Relaxed structures from a DFT study of randomly placed interstitial H atoms in IrAl (Pm-3m); 6.1 per 100 lattice sites

They can include metastable forms, forms that only their symmetry keeps from distorting, and reference structures, such as a clean host or a free molecule. Many lattices were held, and may come from another functional. Learned potentials proposed many of the starting structures, and made any amorphous part.

A periodic cell (106 Al, 13 H and 106 Ir atoms), relaxed in PBEsol with the lattice free:
225
Lattice="-0.0069 -11.7924 5.8966 3.1515 -5.8949 -11.7935 15.7258 2.9505 2.9382" pbc="T T T"
Al 4.71 -7.381 -10.346
Ir 6.311 -8.855 -8.871
Ir 6.341 -5.907 -8.878
Ir 9.495 -5.889 -8.863
Ir 12.608 -5.87 -8.86
Ir 3.081 -8.843 -8.83
Ir 3.114 -5.903 -8.817
Ir 18.798 -2.977 -8.809
Al 7.803 -10.364 -7.506
Al 4.768 -7.356 -7.507
Al 4.591 -13.147 -7.355
Al 4.664 -10.336 -7.417
Al 7.901 -7.355 -7.413
Al 14.142 -7.353 -7.372
Al 11.104 -7.33 -7.413
Al 4.741 -4.458 -7.384
Al 7.887 -4.447 -7.382
Al 11.037 -4.4 -7.4
Al 14.151 -4.402 -7.366
Al 17.261 -4.428 -7.352
Ir 3.131 -14.752 -5.902
Ir 6.289 -14.746 -5.869
Ir 3.054 -11.784 -5.864
Ir 6.272 -11.792 -5.938
Ir 9.532 -11.843 -5.896
Ir 12.621 -11.797 -5.879
H 8.916 -10.272 -5.927
Ir 3.008 -8.924 -5.88
Ir 6.124 -8.855 -5.93
H 7.83 -8.777 -5.945
Ir 9.693 -8.754 -5.919
Ir 12.663 -8.837 -5.899
Ir 15.681 -8.831 -5.89
Ir 18.763 -8.84 -5.916
H 3.719 -7.397 -5.924
Ir 6.299 -5.927 -5.908
Ir 9.526 -5.894 -5.93
Ir 12.616 -5.872 -5.903
Ir 15.679 -5.876 -5.891
Ir 3.089 -5.836 -5.858
Ir 3.204 -2.983 -5.883
Ir 6.31 -2.964 -5.914
Ir 9.459 -2.947 -5.93
Ir 12.598 -2.945 -5.906
Ir 15.706 -2.935 -5.886
Al 7.845 -13.273 -4.459
Al 7.944 -7.36 -4.461
Al 7.93 -4.435 -4.484
Al 11.009 -1.494 -4.453
Al 4.699 -16.256 -4.427
Al 7.907 -16.226 -4.441
Al 11.021 -16.196 -4.422
Al 4.709 -13.273 -4.446
Al 11.041 -13.299 -4.421
Al 14.186 -13.28 -4.42
Al 4.694 -10.315 -4.431
Al 7.76 -10.349 -4.376
Al 11.098 -10.315 -4.419
Al 14.189 -10.306 -4.415
Al 17.239 -10.302 -4.405
Al 14.153 -7.354 -4.411
Al 17.224 -7.373 -4.431
Al 11.102 -7.346 -4.406
Al 1.527 -4.411 -4.36
Al 4.76 -4.418 -4.423
Al 11.036 -4.409 -4.449
Al 14.146 -4.388 -4.407
Al 17.243 -4.408 -4.424
Al 14.152 -1.474 -4.427
Al 17.303 -1.461 -4.436
Al 4.757 -7.358 -4.336
Ir 6.29 -14.775 -2.977
Ir 3.154 -14.748 -2.956
Ir 9.435 -14.736 -2.968
Ir 12.614 -14.724 -2.953
Ir 6.266 -11.816 -2.956
Ir 9.28 -11.807 -2.976
H 11.005 -11.808 -2.968
Ir 9.485 -8.872 -3.006
Ir 6.344 -8.807 -2.982
Ir 6.501 -5.89 -2.967
Ir 9.537 -5.902 -2.979
Ir 12.604 -5.875 -2.952
Ir 6.364 -2.973 -2.958
Ir 9.461 -2.956 -2.979
Ir 12.563 -2.923 -2.957
Ir 15.706 -14.744 -2.934
Ir 3.279 -11.787 -2.92
Ir 12.755 -11.799 -2.944
Ir 15.763 -11.786 -2.922
Ir 12.612 -8.854 -2.946
Ir 3.118 -8.824 -2.931
Ir 15.69 -8.828 -2.92
Ir 2.971 -5.898 -2.925
H 4.727 -5.863 -2.932
Ir 15.675 -5.871 -2.935
Ir 3.2 -2.975 -2.912
Ir 15.703 -2.914 -2.936
Al 4.783 -10.254 -1.565
Al 4.715 -13.325 -1.486
Al 7.839 -13.315 -1.513
Al 11.044 -13.299 -1.494
Al 14.189 -13.267 -1.452
Al 17.284 -13.26 -1.454
Al 7.863 -10.304 -1.508
Al 11.039 -10.313 -1.497
Al 14.15 -10.32 -1.457
Al 17.29 -10.328 -1.471
Al 1.476 -7.386 -1.473
Al 4.789 -7.352 -1.48
Al 7.952 -7.395 -1.503
Al 11.013 -7.386 -1.503
Al 14.093 -7.351 -1.472
Al 1.526 -4.374 -1.455
Al 4.803 -4.387 -1.454
Al 7.952 -4.414 -1.494
Al 11.014 -4.413 -1.499
Al 14.115 -4.391 -1.471
Al 4.76 -1.481 -1.473
Al 7.9 -1.483 -1.491
Al 10.957 -1.48 -1.486
Al 14.118 -1.468 -1.458
Al 1.528 -10.249 -1.449
Al 17.221 -7.344 -1.431
Al 17.196 -4.421 -1.428
Al 1.582 -1.499 -1.445
Ir 3.045 -11.89 0.013
Ir 6.122 -11.814 -0.027
H 7.863 -11.803 -0.044
Ir 9.592 -11.806 -0.048
Ir 12.619 -11.805 -0.009
Ir 15.719 -11.771 0.029
H 3.607 -10.306 0
Ir 6.338 -8.862 -0.029
Ir 9.449 -8.872 -0.03
Ir 12.506 -8.843 -0.005
Ir 15.529 -8.823 0
H 17.272 -8.829 0.033
Ir 3.175 -8.677 -0.008
H 1.559 -5.869 0.002
Ir 6.43 -5.894 -0.032
Ir 9.476 -5.904 -0.016
Ir 12.519 -5.887 -0.01
Ir 15.606 -5.897 0.023
Ir 3.32 -5.845 -0.016
Ir 3.187 -2.943 0.01
Ir 6.382 -2.943 -0.002
Ir 9.464 -2.945 -0.013
Ir 12.53 -2.936 -0.011
Ir 15.608 -2.93 0.031
Ir 3.188 0.001 -0.006
Ir 6.352 -0.005 -0.01
Ir 9.431 0.003 -0.006
Ir 12.51 0.001 -0.018
Ir 15.66 0.031 0.008
Al 7.874 -13.3 1.448
Al 7.913 -7.379 1.446
Al 4.86 -7.298 1.448
Al 4.721 -13.297 1.507
Al 4.847 -10.346 1.528
Al 7.879 -10.321 1.454
Al 10.989 -10.32 1.452
Al 14.077 -10.324 1.464
Al 17.312 -10.346 1.455
Al 1.594 -10.244 1.488
Al 10.987 -7.387 1.457
Al 14.043 -7.352 1.484
Al 1.498 -7.344 1.476
Al 1.543 -4.397 1.491
Al 4.799 -4.41 1.467
Al 7.911 -4.418 1.467
Al 10.992 -4.418 1.46
Al 14.056 -4.424 1.481
Al 4.767 -1.492 1.465
Al 7.892 -1.467 1.472
Al 10.988 -1.461 1.462
Al 14.067 -1.446 1.472
Al 14.078 1.444 1.495
Al 11 1.484 1.467
Al 1.654 -13.365 1.56
Ir 3.415 -8.822 2.825
Ir 15.652 -8.836 2.844
Ir 3.154 -11.768 2.948
Ir 6.347 -11.824 2.935
Ir 9.383 -11.801 2.909
Ir 12.393 -11.798 2.946
H 1.512 -8.833 2.915
Ir 6.401 -8.833 2.947
Ir 9.442 -8.848 2.935
Ir 3.123 -5.931 2.895
Ir 9.464 -5.9 2.938
Ir 12.5 -5.902 2.944
Ir 9.457 -2.937 2.929
Ir 12.485 -2.94 2.946
H 14.132 -11.783 2.952
Ir 15.866 -11.761 2.966
Ir 12.52 -8.865 2.957
Ir 6.391 -5.88 2.955
Ir 15.64 -5.906 2.974
Ir 6.361 -2.945 2.967
Ir 15.517 -2.948 2.956
Ir 12.517 0.009 2.951
Ir 15.657 -0.012 2.953
H 2.609 -8.826 4.327
Al 4.792 -10.349 4.423
Al 7.882 -10.326 4.415
Al 10.945 -10.32 4.419
Al 14.084 -10.327 4.432
H 16.202 -8.896 4.431
Al 7.922 -7.373 4.419
Al 10.983 -7.383 4.426
Al 14.057 -7.368 4.408
Al 4.779 -7.326 4.411
Al 7.961 -4.425 4.402
Al 10.988 -4.421 4.424
Al 14.046 -4.428 4.422
Al 14.069 -1.45 4.425
Al 1.49 -10.444 4.485
Ir 12.534 -8.854 5.892
Ir 6.323 -8.843 5.881
Ir 9.445 -8.85 5.898
Ir 12.507 -5.898 5.899
Ir 15.541 -5.912 5.907
Ir 15.607 -8.849 6.008
Al 14.07 -7.366 7.406

A periodic cell (106 Al, 13 H and 106 Ir atoms), relaxed in PBEsol with the lattice free:
225
Lattice="0.0066 -6.0281 12.1283 -9.0023 9.0095 6.0428 -12.0129 -9.0163 -3.0258" pbc="T T T"
Al -13.505 -7.543 -1.506
Al -10.506 -7.512 -1.505
Ir -12.007 -9.04 0.008
Ir -9.014 -6.057 0.028
Ir -15.039 -6.037 -0.016
Ir -12.018 -6.05 0.039
Ir -9.011 -3.03 0.017
Ir -6.017 -3.003 -0.023
Al -13.575 -7.564 1.498
Al -10.53 -7.568 1.55
Al -16.519 -4.536 1.496
Al -13.552 -4.538 1.52
Al -10.527 -4.544 1.513
Al -7.498 -4.54 1.499
Al -4.505 -4.5 1.492
Al -10.506 -1.503 1.489
Al -7.531 -1.491 1.457
Al -4.533 -1.503 1.482
Al -1.487 -1.509 1.495
Al -4.507 1.488 1.462
Al -13.492 -1.509 1.553
Ir -17.996 0.221 2.778
Ir -9.015 0.244 2.754
Ir -6.01 3.021 2.81
Ir -3.025 -2.994 2.925
Ir -6.071 0.043 2.948
Ir -12.057 -9.073 3.026
Ir -15.113 -6.062 2.955
Ir -8.846 -6.113 3.042
Ir -5.961 -6.052 3.006
Ir -15.027 -3.013 3.027
Ir -6.067 -3.011 2.983
H -18.012 -1.5 2.994
H -9.029 -1.486 2.992
Ir -20.974 -0.02 3.009
Ir -15.023 0.02 3.044
Ir -11.97 0.037 2.994
Ir -3.028 -0.01 2.983
Ir -8.993 3.104 2.968
Ir -9.072 -9.057 3.111
Ir -12.216 -6.066 3.052
H -10.526 -6.038 3.071
Ir -18.016 -3.195 3.08
Ir -9.042 -3.194 3.068
Ir -12.007 -3.034 3.058
Al -4.628 -1.456 4.436
Al -13.563 -7.638 4.509
Al -13.548 -4.497 4.519
Al -4.601 -4.55 4.456
Al -10.539 -1.482 4.549
Al -7.503 -1.523 4.548
Al -1.534 -1.518 4.496
Al -13.497 -1.449 4.52
H -17.999 0 4.503
H -9.009 0.034 4.493
Al -16.503 1.526 4.526
Al -13.487 1.508 4.529
Al -7.521 1.524 4.522
Al -4.552 1.461 4.517
Al -10.485 1.567 4.511
H -6.012 2.999 4.534
Al -13.499 4.523 4.524
Al -10.475 4.521 4.522
Al -7.521 4.499 4.52
Al -10.483 -10.559 4.574
Al -13.508 -10.532 4.561
Al -10.523 -7.618 4.572
Al -7.525 -7.55 4.605
Al -16.501 -4.56 4.566
Al -10.552 -4.539 4.599
Al -7.519 -4.545 4.57
Al -19.543 -1.557 4.573
Al -16.461 -1.544 4.575
Ir -3.279 -3.005 5.798
Ir -14.976 -6.074 5.889
H -1.544 -3.012 6.046
Ir -3.057 -0.076 6.01
Ir -15 3.006 6.029
Ir -11.989 3.05 6.025
Ir -12 6.019 6.003
Ir -12.017 -12.069 6.065
Ir -15.001 -9.084 6.076
Ir -12.006 -9.149 6.085
Ir -9 -9.064 6.114
Ir -12.036 -6.244 6.053
Ir -9.051 -6.049 6.053
Ir -6.06 -6.031 6.07
H -12.047 -4.53 6.089
Ir -17.984 -3.02 6.067
Ir -14.97 -3.022 6.066
Ir -9.06 -2.991 6.06
Ir -6.111 -3.025 6.05
Ir -12.02 -2.812 6.103
Ir -15.014 0.008 6.065
Ir -6.047 -0.026 6.07
Ir -11.973 0.107 6.064
Ir -8.99 3.001 6.074
Ir -8.975 5.997 6.054
Ir -18.021 -0.072 6.194
Ir -8.982 -0.009 6.199
Ir -6.042 2.905 6.246
H -3.053 -3.015 7.532
Al -16.505 1.468 7.544
Al -13.475 1.545 7.535
Al -13.492 -10.573 7.635
Al -10.503 -10.574 7.602
Al -16.449 -7.569 7.584
Al -13.489 -7.638 7.6
Al -10.494 -7.609 7.58
Al -7.521 -7.529 7.59
Al -4.513 -7.505 7.583
H -14.958 -6.062 7.597
Al -16.434 -4.504 7.574
Al -13.491 -4.522 7.595
Al -10.494 -4.523 7.574
Al -7.547 -4.513 7.566
Al -4.561 -4.514 7.568
Al -1.535 -4.541 7.628
Al -19.5 -1.552 7.613
Al -16.505 -1.556 7.594
Al -7.504 -1.519 7.614
Al -4.547 -1.526 7.559
Al -13.531 -1.435 7.559
Al -10.458 -1.439 7.604
Al -4.5 1.425 7.574
Al -10.448 1.567 7.578
Al -10.49 4.521 7.556
Al -7.504 4.457 7.642
Al -7.497 1.487 7.672
Ir -11.998 -12.083 9.128
Ir -8.988 -11.974 9.112
Ir -11.99 -9.15 9.136
Ir -14.984 -9.053 9.135
Ir -8.996 -9.04 9.114
Ir -6 -9.021 9.096
Ir -11.964 -6.227 9.074
Ir -17.751 -6.032 9.109
Ir -9.018 -6.038 9.057
Ir -6.017 -6.026 9.082
Ir -3.023 -6.01 9.118
H -12.013 -4.509 9.058
Ir -17.912 -3.061 9.101
Ir -20.871 -3.046 9.13
Ir -14.939 -3.005 9.102
Ir -9.019 -3.003 9.088
Ir -5.998 -3.024 9.067
Ir -11.999 -2.779 9.077
Ir -15.185 -0.023 9.105
H -13.498 0.037 9.076
Ir -5.956 -0.029 9.127
Ir -11.812 0.129 9.102
Ir -11.988 3.033 9.058
Ir -9.003 5.995 9.106
Ir -2.96 -3.034 9.241
Ir -8.914 0.027 9.187
Ir -8.989 3.024 9.159
Ir -5.945 2.979 9.2
Ir -14.851 -6.051 9.302
Al -13.502 -10.579 10.649
Al -10.494 -10.573 10.644
Al -7.506 -10.538 10.624
Al -10.484 -7.582 10.62
Al -7.518 -7.533 10.59
Al -4.501 -7.527 10.599
Al -19.458 -4.539 10.617
Al -16.419 -4.518 10.64
Al -13.456 -4.495 10.65
Al -10.507 -4.519 10.574
Al -7.516 -4.519 10.556
Al -4.505 -4.528 10.613
Al -1.478 -4.549 10.649
Al -16.518 -1.542 10.624
Al -13.509 -1.465 10.619
Al -7.484 -1.493 10.609
Al -4.48 -1.521 10.626
Al -10.465 -1.447 10.619
Al -13.512 1.53 10.606
Al -7.454 1.508 10.643
Al -10.501 1.551 10.643
Al -10.557 4.521 10.569
Al -7.445 4.498 10.615
Al -13.457 -7.599 10.668
Al -16.453 -7.55 10.66
Ir -17.976 -6.033 12.046
Ir -9.005 -6.021 12.012
Ir -5.998 -3.01 12.019
Ir -11.987 -6.039 12.102
Ir -6.001 -6.033 12.069
Ir -2.991 -6.039 12.12
Ir -17.981 -3.027 12.12
Ir -14.968 -2.992 12.133
Ir -11.996 -2.968 12.083
Ir -9.012 -2.977 12.063
Ir -15.006 -0.01 12.119
Ir -12.012 0.026 12.113
Ir -5.967 0.002 12.131
Ir -12.116 3.047 12.105
Ir -9.178 3.032 12.146
H -7.469 2.998 12.114
Ir -14.992 -9.052 12.155
Ir -11.998 -9.07 12.164
Ir -14.954 -6.034 12.21
Ir -2.992 -3.04 12.182
Ir -8.993 0.047 12.153
Al -7.486 -4.456 13.492
Al -10.543 -4.439 13.537
Al -16.497 -7.535 13.625
Al -19.547 -4.49 13.561
Al -16.435 -4.462 13.585
Al -13.477 -4.51 13.639
Al -16.493 -1.516 13.647
Al -13.49 -1.49 13.634
Al -10.492 -1.474 13.622
Al -7.507 -1.478 13.586
Al -4.479 -1.515 13.614
Al -10.548 1.511 13.64
Al -7.471 1.495 13.648
Ir -11.995 -2.984 15.123
Ir -12.001 0.003 15.136
Ir -8.996 0.021 15.143
Ir -9.009 2.983 15.127
Ir -14.98 -3.001 15.151
Ir -5.983 -0.032 15.152
Al -7.483 1.487 16.623
Al -10.481 1.486 16.659
